Relaxed crystal structures

Sr23PbHf4O32 (Cmmm), relaxed in r2SCAN:
{"group": "Cmmm", "cell": {"a": 14.337, "b": 14.345, "c": 10.131}, "sites": [["Sr", "2a", 0, 0, 0], ["Sr", "2b", 0.5, 0, 0], ["Sr", "2c", 0.5, 0, 0.5], ["Sr", "4e", 0.25, 0.25, 0], ["Sr", "4f", 0.25, 0.25, 0.5], ["Sr", "16r", 0.125, 0.1245, 0.2511], ["Sr", "16r", 0.125, 0.375, 0.2496], ["Pb", "2d", 0, 0, 0.5], ["Hf", "4g", 0.2498, 0, 0], ["Hf", "4j", 0, 0.2511, 0.5], ["O", "4k", 0, 0, 0.2457], ["O", "4l", 0, 0.5, 0.2499], ["O", "8m", 0.25, 0.25, 0.25], ["O", "8n", 0, 0.2496, 0.2906], ["O", "8o", 0.2501, 0, 0.21], ["O", "8p", 0.1454, 0.1049, 0], ["O", "8p", 0.1451, 0.3952, 0], ["O", "8q", 0.1046, 0.3554, 0.5], ["O", "8q", 0.1065, 0.1472, 0.5]]}

Sr24Hf3GeO32 (Pm-3m), relaxed in r2SCAN:
{"group": "Pm-3m", "cell": {"a": 10.103}, "sites": [["Sr", "12i", 0, 0.2477, 0.2477], ["Sr", "12j", 0.5, 0.2499, 0.2499], ["Hf", "3c", 0, 0.5, 0.5], ["Ge", "1a", 0, 0, 0], ["O", "6e", 0.197, 0, 0], ["O", "6f", 0.2099, 0.5, 0.5], ["O", "8g", 0.2498, 0.2498, 0.2498], ["O", "12h", 0.2891, 0.5, 0]]}

Sr23BeHf4O32 (Cmmm), relaxed in r2SCAN:
{"group": "Cmmm", "cell": {"a": 14.274, "b": 14.447, "c": 9.992}, "sites": [["Sr", "2a", 0, 0, 0], ["Sr", "2b", 0.5, 0, 0], ["Sr", "2c", 0.5, 0, 0.5], ["Sr", "4e", 0.25, 0.25, 0], ["Sr", "4f", 0.25, 0.25, 0.5], ["Sr", "16r", 0.1245, 0.1236, 0.2647], ["Sr", "16r", 0.1254, 0.3751, 0.2501], ["Be", "2d", 0, 0, 0.5], ["Hf", "4g", 0.2466, 0, 0], ["Hf", "4j", 0, 0.2524, 0.5], ["O", "4k", 0, 0, 0.3437], ["O", "4l", 0, 0.5, 0.2479], ["O", "8m", 0.25, 0.25, 0.2498], ["O", "8n", 0, 0.2498, 0.2872], ["O", "8o", 0.2467, 0, 0.2124], ["O", "8p", 0.138, 0.1021, 0], ["O", "8p", 0.1486, 0.3963, 0], ["O", "8q", 0.1049, 0.3584, 0.5], ["O", "8q", 0.1087, 0.1559, 0.5]]}

Sr23Hf4GeO32 (Cmmm), no spin, relaxed in r2SCAN:
{"group": "Cmmm", "cell": {"a": 14.34, "b": 14.262, "c": 10.098}, "sites": [["Sr", "2a", 0, 0, 0], ["Sr", "2b", 0.5, 0, 0], ["Sr", "2c", 0.5, 0, 0.5], ["Sr", "4e", 0.25, 0.25, 0], ["Sr", "4f", 0.25, 0.25, 0.5], ["Sr", "16r", 0.1249, 0.1229, 0.2539], ["Sr", "16r", 0.1247, 0.3743, 0.2492], ["Ge", "2d", 0, 0, 0.5], ["Hf", "4g", 0.2498, 0, 0], ["Hf", "4j", 0, 0.2483, 0.5], ["O", "4k", 0, 0, 0.2544], ["O", "4l", 0, 0.5, 0.2503], ["O", "8m", 0.25, 0.25, 0.2514], ["O", "8n", 0, 0.2485, 0.2905], ["O", "8o", 0.251, 0, 0.2104], ["O", "8p", 0.1448, 0.1045, 0], ["O", "8p", 0.1449, 0.3947, 0], ["O", "8q", 0.1047, 0.3532, 0.5], ["O", "8q", 0.1042, 0.1415, 0.5]]}

Sr23Hf4SnO32 (Cmmm), relaxed in r2SCAN:
{"group": "Cmmm", "cell": {"a": 14.326, "b": 14.336, "c": 10.122}, "sites": [["Sr", "2a", 0, 0, 0], ["Sr", "2b", 0.5, 0, 0], ["Sr", "2c", 0.5, 0, 0.5], ["Sr", "4e", 0.25, 0.25, 0], ["Sr", "4f", 0.25, 0.25, 0.5], ["Sr", "16r", 0.1241, 0.125, 0.252], ["Sr", "16r", 0.1252, 0.3751, 0.2495], ["Hf", "4h", 0.2505, 0, 0.5], ["Hf", "4i", 0, 0.2498, 0], ["Sn", "2d", 0, 0, 0.5], ["O", "4k", 0, 0, 0.2484], ["O", "4l", 0, 0.5, 0.25], ["O", "8m", 0.25, 0.25, 0.2505], ["O", "8n", 0, 0.2504, 0.21], ["O", "8o", 0.2494, 0, 0.2905], ["O", "8p", 0.1047, 0.1452, 0], ["O", "8p", 0.1049, 0.355, 0], ["O", "8q", 0.1451, 0.3953, 0.5], ["O", "8q", 0.1457, 0.1055, 0.5]]}

Sr24Hf3ZrO32 (Pm-3m), relaxed in r2SCAN:
{"group": "Pm-3m", "cell": {"a": 10.135}, "sites": [["Sr", "12i", 0, 0.2503, 0.2503], ["Sr", "12j", 0.5, 0.25, 0.25], ["Hf", "3c", 0, 0.5, 0.5], ["Zr", "1a", 0, 0, 0], ["O", "6e", 0.2112, 0, 0], ["O", "6f", 0.2098, 0.5, 0.5], ["O", "8g", 0.2501, 0.2501, 0.2501], ["O", "12h", 0.2904, 0.5, 0]]}

Sr23CaHf4O32 (Cmmm), relaxed in r2SCAN:
{"group": "Cmmm", "cell": {"a": 14.264, "b": 14.336, "c": 10.107}, "sites": [["Sr", "2a", 0, 0, 0], ["Sr", "2b", 0.5, 0, 0], ["Sr", "2c", 0.5, 0, 0.5], ["Sr", "4e", 0.25, 0.25, 0], ["Sr", "4f", 0.25, 0.25, 0.5], ["Sr", "16r", 0.1238, 0.125, 0.2521], ["Sr", "16r", 0.1256, 0.3752, 0.2498], ["Ca", "2d", 0, 0, 0.5], ["Hf", "4h", 0.2476, 0, 0.5], ["Hf", "4i", 0, 0.25, 0], ["O", "4k", 0, 0, 0.2576], ["O", "4l", 0, 0.5, 0.2504], ["O", "8m", 0.25, 0.25, 0.251], ["O", "8n", 0, 0.2508, 0.21], ["O", "8o", 0.249, 0, 0.2902], ["O", "8p", 0.1046, 0.1446, 0], ["O", "8p", 0.1053, 0.355, 0], ["O", "8q", 0.1404, 0.1032, 0.5], ["O", "8q", 0.1469, 0.3951, 0.5]]}

Sr23MgHf4O32 (Cmmm), relaxed in r2SCAN:
{"group": "Cmmm", "cell": {"a": 14.19, "b": 14.343, "c": 10.071}, "sites": [["Sr", "2a", 0, 0, 0], ["Sr", "2b", 0.5, 0, 0], ["Sr", "2c", 0.5, 0, 0.5], ["Sr", "4e", 0.25, 0.25, 0], ["Sr", "4f", 0.25, 0.25, 0.5], ["Sr", "16r", 0.1222, 0.1249, 0.2555], ["Sr", "16r", 0.1262, 0.3755, 0.2494], ["Mg", "2d", 0, 0, 0.5], ["Hf", "4h", 0.2452, 0, 0.5], ["Hf", "4i", 0, 0.2498, 0], ["O", "4k", 0, 0, 0.2721], ["O", "4l", 0, 0.5, 0.2507], ["O", "8m", 0.25, 0.25, 0.2522], ["O", "8n", 0, 0.2515, 0.2105], ["O", "8o", 0.2479, 0, 0.29], ["O", "8p", 0.104, 0.1436, 0], ["O", "8p", 0.1057, 0.3549, 0], ["O", "8q", 0.1353, 0.1012, 0.5], ["O", "8q", 0.1488, 0.3951, 0.5]]}

Sr24Hf3SiO32 (Pm-3m), relaxed in r2SCAN:
{"group": "Pm-3m", "cell": {"a": 10.082}, "sites": [["Sr", "12i", 0, 0.2461, 0.2461], ["Sr", "12j", 0.5, 0.2498, 0.2498], ["Hf", "3c", 0, 0.5, 0.5], ["Si", "1a", 0, 0, 0], ["O", "6e", 0.1874, 0, 0], ["O", "6f", 0.21, 0.5, 0.5], ["O", "8g", 0.2495, 0.2495, 0.2495], ["O", "12h", 0.2885, 0.5, 0]]}
